Relaxed structures: Fm-3m Cu(100) on Pm-3m SrZrO3(100)

5 cells of Cu(100) on 2 of SrZrO3(100), with [031] along [011]; the film is strained by +3.7% and +3.7% in the plane and −5.6% along its normal. The learned potential PET-MAD placed the film on the substrate, for up to three pairs of terminations. DFT then relaxed up to 6 Å on each side of the interface, with the rest of the substrate held and the rest of the film rigid, and the same atoms of each slab alone.

The interface (Cu35O30Sr10Zr10), relaxed in r2SCAN+rVV10:
85
Lattice="4.1398 4.1398 0 -4.1398 4.1398 0 0 0 44.8" pbc="T T F"
O 2.052 2.053 7.083
O 2.052 6.193 7.083
Sr -4.128 4.151 7.394
Sr 0.012 4.151 7.394
Zr 2.069 2.069 9.108
Zr 2.069 6.209 9.108
O -0.002 2.063 9.165
O -2.073 4.137 9.165
O 2.067 4.137 9.165
O -0.002 6.203 9.165
O 2.069 2.069 11.24
O 2.069 6.209 11.24
Sr 0 4.137 11.301
Sr 0 8.277 11.301
Zr -2.07 2.07 13.296
O 0 2.07 13.296
Zr 2.07 2.07 13.296
O -2.07 4.14 13.296
O 2.07 4.14 13.296
O 0 6.21 13.296
Sr 0 0 15.366
O -2.07 2.07 15.366
O 2.07 2.07 15.366
Sr 0 4.14 15.366
Zr -2.07 2.07 17.436
O 0 2.07 17.436
Zr 2.07 2.07 17.436
O -2.07 4.14 17.436
O 2.07 4.14 17.436
O 0 6.21 17.436
Sr 0 0 19.506
O -2.07 2.07 19.506
O 2.07 2.07 19.506
Sr 0 4.14 19.506
O -0.001 6.656 21.538
O 0.001 1.626 21.578
Zr -2.071 2.072 21.554
Zr 2.07 2.072 21.564
O -1.625 4.141 21.558
O 1.624 4.139 21.558
Sr -0.003 4.169 23.648
O -2.017 6.211 23.647
O 2.02 6.21 23.623
Sr -0.001 8.26 23.647
Zr -2.07 2.073 25.646
O -0.005 2.509 25.588
O -2.505 4.137 25.612
O 2.509 4.151 25.614
O 0.008 5.775 25.637
Zr 2.067 2.075 25.696
Cu -0.217 2.827 27.674
Cu -2.817 3.931 27.675
Cu 2.827 4.366 27.677
Cu 0.218 5.463 27.679
Cu 2.071 2.079 28.302
Cu -2.068 2.079 29.236
Cu 0.272 1.193 29.468
Cu 1.186 3.879 29.468
Cu -1.184 4.419 29.47
Cu -0.269 7.103 29.471
Cu 2.071 2.079 31.058
Cu -0.414 2.868 31.141
Cu -2.858 3.733 31.141
Cu 2.862 4.565 31.14
Cu 0.418 5.428 31.14
Cu 0.416 1.251 32.789
Cu -2.068 2.079 32.789
Cu 1.244 3.735 32.789
Cu -1.24 4.562 32.789
Cu -0.412 7.046 32.789
Cu 2.071 2.079 34.441
Cu -0.413 2.907 34.441
Cu -2.897 3.735 34.441
Cu 2.899 4.563 34.441
Cu 0.415 5.391 34.441
Cu 0.414 1.25 36.129
Cu -2.07 2.077 36.129
Cu 1.242 3.733 36.129
Cu -1.242 4.561 36.129
Cu -0.414 7.045 36.129
Cu 2.07 2.077 37.75
Cu -0.413 2.905 37.75
Cu -2.897 3.733 37.75
Cu 2.898 4.561 37.75
Cu 0.414 5.389 37.75

The strained slab of Fm-3m Cu(100) alone (Cu35), relaxed in r2SCAN+rVV10:
35
Lattice="4.1398 4.1398 0 -4.1398 4.1398 0 0 0 23.04" pbc="T T F"
Cu 2.072 2.087 6.537
Cu -0.412 2.915 6.536
Cu -2.897 3.743 6.536
Cu 2.898 4.571 6.536
Cu 0.415 5.399 6.537
Cu 0.415 1.259 8.16
Cu -2.069 2.087 8.161
Cu 1.243 3.743 8.161
Cu -1.241 4.571 8.161
Cu -0.413 7.056 8.161
Cu 2.071 2.087 9.843
Cu -0.412 2.915 9.843
Cu -2.896 3.743 9.843
Cu 2.899 4.571 9.843
Cu 0.415 5.399 9.843
Cu 0.416 1.26 11.519
Cu -2.068 2.087 11.519
Cu 1.244 3.743 11.519
Cu -1.24 4.571 11.519
Cu -0.412 7.055 11.519
Cu 2.071 2.088 13.171
Cu -0.413 2.915 13.171
Cu -2.897 3.743 13.171
Cu 2.899 4.572 13.171
Cu 0.415 5.399 13.171
Cu 0.414 1.258 14.859
Cu -2.07 2.086 14.859
Cu 1.242 3.742 14.859
Cu -1.242 4.57 14.859
Cu -0.414 7.054 14.859
Cu 2.07 2.086 16.48
Cu -0.413 2.914 16.48
Cu -2.897 3.742 16.48
Cu 2.898 4.57 16.48
Cu 0.415 5.397 16.48

The interface (Cu35O30Sr10Zr10), relaxed in r2SCAN+rVV10:
85
Lattice="4.1398 4.1398 0 -4.1398 4.1398 0 0 0 44.8" pbc="T T F"
O 0.002 2.064 7.073
O -2.064 4.136 7.072
O 2.075 4.136 7.072
Zr -2.072 6.205 7.059
O 0.002 6.204 7.073
Zr 2.068 6.205 7.059
Sr -0.008 4.134 8.893
Sr 4.132 4.134 8.893
O -2.065 2.068 9.013
O -2.065 6.208 9.013
Zr -2.069 2.069 11.104
O 0.004 2.07 11.099
O -2.056 4.139 11.101
O 2.084 4.139 11.101
Zr -2.069 6.209 11.104
O 0.004 6.21 11.099
Sr 0 0 13.15
O -2.07 2.07 13.15
O 2.07 2.07 13.15
Sr 0 4.14 13.15
Zr -2.07 2.07 15.22
O 0 2.07 15.22
Zr 2.07 2.07 15.22
O -2.07 4.14 15.22
O 2.07 4.14 15.22
O 0 6.21 15.22
Sr 0 0 17.29
O -2.07 2.07 17.29
O 2.07 2.07 17.29
Sr 0 4.14 17.29
Zr -2.07 2.07 19.36
O 0 2.07 19.36
Zr 2.07 2.07 19.36
O -2.07 4.14 19.36
O 2.07 4.14 19.36
O 0 6.21 19.36
O 2.218 2.253 21.43
Sr 0.09 4.167 21.364
O 1.845 6.122 21.432
Sr -0.014 8.168 21.352
O 0.004 1.657 23.18
O -1.65 4.138 23.253
Zr -2.054 2.114 23.496
Zr 2.025 2.054 23.497
O 1.762 4.137 23.642
O 0.009 6.511 23.708
Sr -0.139 0.158 25.309
Sr -0.108 4.23 25.304
O -1.611 2.255 25.513
O -2.374 5.882 25.515
Cu 1.583 1.667 27.513
Cu -1.466 2.384 27.529
Cu 2.099 4.088 27.953
Cu 0.346 7.339 28.004
Cu -0.264 4.948 28.067
Cu -0.329 0.86 29.394
Cu 0.416 3.135 29.405
Cu -2.04 4.083 29.422
Cu 1.386 5.782 29.551
Cu -1.291 6.544 29.551
Cu -0.354 4.887 31.127
Cu 0.439 7.416 31.138
Cu 1.266 1.576 31.178
Cu -1.177 2.446 31.18
Cu 2.111 4.085 31.152
Cu -0.371 0.77 32.831
Cu 0.457 3.254 32.831
Cu -2.027 4.082 32.831
Cu 1.285 5.738 32.831
Cu -1.199 6.566 32.831
Cu 1.284 1.599 34.482
Cu -1.2 2.426 34.482
Cu 2.112 4.082 34.482
Cu -0.372 4.91 34.482
Cu 0.456 7.394 34.482
Cu -0.373 0.769 36.17
Cu 0.455 3.253 36.17
Cu -2.029 4.081 36.17
Cu 1.283 5.737 36.17
Cu -1.201 6.565 36.17
Cu 1.284 1.597 37.791
Cu -1.2 2.425 37.791
Cu 2.112 4.081 37.791
Cu -0.372 4.909 37.791
Cu 0.456 7.392 37.791
